Relaxed structures: F-43m AlSb(110) on Cmcm Ta3N5(001)

3 cells of AlSb(110) on 4 of Ta3N5(001), with [1-1-2] along [100]; the film is strained by +2.6% and −4.1% in the plane and +0.4% along its normal. The learned potential PET-MAD placed the film on the substrate, for up to three pairs of terminations. DFT then relaxed up to 6 Å on each side of the interface, with the rest of the substrate held and the rest of the film rigid, and the same atoms of each slab alone.

The interface (33 Al, 100 N, 33 Sb and 60 Ta atoms), relaxed in r2SCAN+rVV10:
226
Lattice="-7.7481 0 0 0 -10.2404 0 0 0 64" pbc="T T F"
N -5.814 -8.221 7.676
N -1.94 -8.221 7.676
N -3.877 -3.101 7.676
N -0.003 -3.101 7.676
Ta -3.877 -8.779 7.942
Ta -0.003 -8.779 7.942
Ta -5.814 -3.659 7.942
Ta -1.94 -3.659 7.942
N -5.813 -5.424 8.399
N -1.939 -5.424 8.399
N -3.876 -0.303 8.399
N -0.002 -0.303 8.399
Ta -5.812 -7 9.502
Ta -1.938 -7 9.502
Ta -3.875 -1.879 9.502
Ta -0.001 -1.879 9.502
N -3.875 -7.733 9.611
N -0.001 -7.733 9.611
N -5.812 -2.613 9.611
N -1.938 -2.613 9.611
N -5.809 -5.583 11.009
N -1.935 -5.583 11.009
N -7.746 -0.463 11.009
N -3.873 -0.463 11.009
N -5.812 -8.254 11.413
N -1.938 -8.254 11.413
N -3.875 -3.133 11.413
N -0.001 -3.133 11.413
Ta -7.745 -8.86 11.611
Ta -3.872 -8.86 11.611
Ta -5.809 -3.74 11.611
Ta -1.935 -3.74 11.611
Ta -5.811 -6.489 12.823
Ta -1.937 -6.489 12.823
Ta -3.874 -1.369 12.823
Ta 0 -1.369 12.823
N -3.874 -7.083 12.963
N 0 -7.083 12.963
N -5.811 -1.963 12.963
N -1.937 -1.963 12.963
N -3.874 -9.759 13.431
N 0 -9.759 13.431
N -5.811 -4.639 13.431
N -1.937 -4.639 13.431
Ta -3.874 -8.224 14.775
Ta 0 -8.224 14.775
N -5.811 -7.547 14.775
N -1.937 -7.547 14.775
Ta -5.811 -3.104 14.775
Ta -1.937 -3.104 14.775
N -3.874 -2.426 14.775
N 0 -2.426 14.775
N -3.874 -9.759 16.119
N 0 -9.759 16.119
N -5.811 -4.639 16.119
N -1.937 -4.639 16.119
N -3.874 -7.083 16.586
N 0 -7.083 16.586
N -5.811 -1.963 16.586
N -1.937 -1.963 16.586
Ta -5.811 -6.489 16.726
Ta -1.937 -6.489 16.726
Ta -3.874 -1.369 16.726
Ta 0 -1.369 16.726
Ta -3.874 -8.872 17.959
Ta 0 -8.872 17.959
Ta -5.811 -3.752 17.959
Ta -1.937 -3.752 17.959
N -5.811 -8.278 18.099
N -1.937 -8.278 18.099
N -3.874 -3.158 18.099
N 0 -3.158 18.099
N -5.811 -5.602 18.567
N -1.937 -5.602 18.567
N -3.874 -0.482 18.567
N 0 -0.482 18.567
N -3.874 -7.814 19.911
N 0 -7.814 19.911
Ta -5.811 -7.136 19.911
Ta -1.937 -7.136 19.911
N -5.811 -2.694 19.911
N -1.937 -2.694 19.911
Ta -3.874 -2.016 19.911
Ta 0 -2.016 19.911
N -5.811 -5.602 21.255
N -1.937 -5.602 21.255
N -3.874 -0.482 21.255
N 0 -0.482 21.255
N -5.811 -8.278 21.722
N -1.937 -8.278 21.722
N -3.874 -3.158 21.722
N 0 -3.158 21.722
Ta -3.874 -8.872 21.862
Ta 0 -8.872 21.862
Ta -5.811 -3.752 21.862
Ta -1.937 -3.752 21.862
Ta -5.811 -6.489 23.095
Ta -1.937 -6.489 23.095
Ta -3.874 -1.369 23.095
Ta 0 -1.369 23.095
N -3.874 -7.083 23.235
N 0 -7.083 23.235
N -5.811 -1.963 23.235
N -1.937 -1.963 23.235
N -3.874 -9.759 23.703
N 0 -9.759 23.703
N -5.811 -4.639 23.703
N -1.937 -4.639 23.703
Ta -3.874 -8.224 25.047
Ta 0 -8.224 25.047
N -5.811 -7.547 25.047
N -1.937 -7.547 25.047
Ta -5.811 -3.104 25.047
Ta -1.937 -3.104 25.047
N -3.874 -2.426 25.047
N 0 -2.426 25.047
N -3.874 -9.759 26.391
N 0 -9.759 26.391
N -5.811 -4.639 26.391
N -1.937 -4.639 26.391
N -3.874 -7.083 26.858
N 0 -7.083 26.858
N -5.811 -1.963 26.858
N -1.937 -1.963 26.858
Ta -5.811 -6.489 26.998
Ta -1.937 -6.489 26.998
Ta -3.874 -1.369 26.998
Ta 0 -1.369 26.998
Ta -7.73 -8.871 28.21
Ta -3.875 -8.817 28.208
Ta -5.818 -3.748 28.214
Ta -1.949 -3.731 28.203
N -5.8 -8.264 28.404
N -1.934 -8.265 28.388
N -0.012 -3.171 28.394
N -3.886 -3.125 28.379
N -5.809 -5.596 28.822
N -1.899 -5.591 28.809
N -7.704 -0.483 28.784
N -3.882 -0.439 28.872
N -3.835 -7.778 30.246
N -0.01 -7.773 30.204
Ta -1.947 -7.014 30.238
N -5.769 -2.646 30.215
N -2.035 -2.638 30.194
Ta -3.882 -1.853 30.213
Ta -5.783 -7.025 30.326
Ta -0.089 -2.002 30.259
N -2.239 -5.501 31.382
N -0.158 -0.425 31.376
N -5.776 -5.53 31.551
N -3.818 -0.494 31.742
Ta -7.729 -8.913 31.847
N -0.061 -3.308 31.833
Ta -5.867 -3.713 31.905
Ta -3.901 -8.86 32.006
N -5.818 -8.403 31.962
Ta -2.035 -3.807 31.968
N -1.842 -8.183 32.241
N -3.901 -3.075 32.361
Al -3.993 -1.456 33.406
Al -1.802 -7.629 34.063
Sb -6.547 -1.613 34.119
Sb -1.373 -5.068 34.443
Sb -3.916 -8.914 34.754
Al -6.756 -4.092 34.934
Sb -0.214 -8.643 36.14
Sb -2.76 -1.771 36.055
Al -0.189 -1.059 36.361
Al -5.468 -7.871 36.527
Sb -5.161 -5.274 36.559
Al -2.679 -4.326 36.582
Al -3.964 -1.032 38.417
Al -1.432 -7.896 38.469
Sb -6.578 -1.751 38.546
Sb -4.014 -8.652 38.601
Sb -1.37 -5.266 38.643
Al -6.607 -4.374 38.613
Sb -0.145 -8.637 40.737
Al -5.324 -7.847 40.738
Sb -5.31 -5.224 40.737
Al -2.741 -4.433 40.738
Sb -2.728 -1.81 40.737
Al -0.159 -1.02 40.738
Sb -4.019 -8.637 42.925
Al -1.45 -7.847 42.926
Sb -1.436 -5.224 42.925
Al -6.616 -4.433 42.926
Sb -6.602 -1.81 42.925
Al -4.033 -1.02 42.926
Sb -0.145 -8.637 45.114
Al -5.324 -7.847 45.114
Sb -5.31 -5.224 45.114
Al -2.741 -4.433 45.114
Sb -2.728 -1.81 45.114
Al -0.159 -1.02 45.114
Sb -4.019 -8.637 47.302
Al -1.45 -7.847 47.302
Sb -1.436 -5.224 47.302
Al -6.616 -4.433 47.302
Sb -6.602 -1.81 47.302
Al -4.033 -1.02 47.302
Sb -0.145 -8.637 49.49
Al -5.324 -7.847 49.49
Sb -5.31 -5.224 49.49
Al -2.741 -4.433 49.49
Sb -2.728 -1.81 49.49
Al -0.159 -1.02 49.49
Sb -4.04 -8.619 51.7
Al -1.469 -7.835 51.654
Sb -1.457 -5.205 51.7
Al -6.634 -4.422 51.654
Sb -6.622 -1.792 51.7
Al -4.051 -1.009 51.654
Sb -0.127 -8.639 53.816
Sb -5.292 -5.226 53.816
Sb -2.71 -1.812 53.816
Al -5.298 -7.859 53.961
Al -2.715 -4.446 53.961
Al -0.133 -1.032 53.961
Al -1.835 -7.513 55.468
Al -7 -4.1 55.468
Al -4.417 -0.686 55.468
Sb -4.145 -8.473 56.303
Sb -1.563 -5.059 56.303
Sb -6.728 -1.646 56.303

The strained slab of F-43m AlSb(110) alone (33 Al and 33 Sb atoms), relaxed in r2SCAN+rVV10:
66
Lattice="-7.7481 0 0 0 -10.2404 0 0 0 35.84" pbc="T T F"
Sb -4.194 -8.351 6.724
Sb -1.612 -4.938 6.724
Sb -6.778 -1.524 6.724
Al -1.862 -7.407 7.533
Al -7.028 -3.993 7.532
Al -4.445 -0.58 7.533
Al -5.33 -7.73 9.075
Al -2.748 -4.316 9.075
Al -0.164 -0.903 9.075
Sb -0.156 -8.512 9.207
Sb -5.322 -5.099 9.207
Sb -2.739 -1.685 9.207
Sb -4.078 -8.497 11.33
Sb -1.496 -5.084 11.33
Sb -6.661 -1.671 11.33
Al -1.501 -7.715 11.378
Al -6.667 -4.302 11.378
Al -4.083 -0.888 11.378
Sb -0.183 -8.511 13.541
Al -5.362 -7.721 13.541
Sb -5.348 -5.098 13.541
Al -2.78 -4.307 13.541
Sb -2.766 -1.684 13.541
Al -0.197 -0.894 13.541
Sb -4.057 -8.511 15.729
Al -1.488 -7.721 15.729
Sb -1.474 -5.098 15.729
Al -6.654 -4.307 15.729
Sb -6.64 -1.684 15.729
Al -4.071 -0.894 15.729
Sb -0.183 -8.511 17.917
Al -5.362 -7.721 17.917
Sb -5.348 -5.098 17.917
Al -2.78 -4.307 17.917
Sb -2.766 -1.684 17.917
Al -0.197 -0.894 17.917
Sb -4.057 -8.511 20.105
Al -1.488 -7.721 20.105
Sb -1.474 -5.098 20.105
Al -6.654 -4.307 20.105
Sb -6.64 -1.684 20.105
Al -4.071 -0.894 20.105
Sb -0.183 -8.511 22.293
Al -5.362 -7.721 22.294
Sb -5.348 -5.098 22.293
Al -2.78 -4.307 22.294
Sb -2.766 -1.684 22.293
Al -0.197 -0.894 22.294
Sb -4.078 -8.493 24.503
Al -1.507 -7.709 24.457
Sb -1.495 -5.079 24.503
Al -6.672 -4.296 24.457
Sb -6.66 -1.666 24.503
Al -4.09 -0.882 24.457
Sb -0.165 -8.513 26.62
Sb -5.33 -5.1 26.62
Sb -2.748 -1.686 26.62
Al -5.336 -7.733 26.764
Al -2.753 -4.319 26.764
Al -0.171 -0.906 26.764
Al -1.873 -7.387 28.272
Al -7.038 -3.974 28.272
Al -4.456 -0.56 28.272
Sb -4.184 -8.347 29.107
Sb -1.601 -4.933 29.107
Sb -6.766 -1.52 29.107
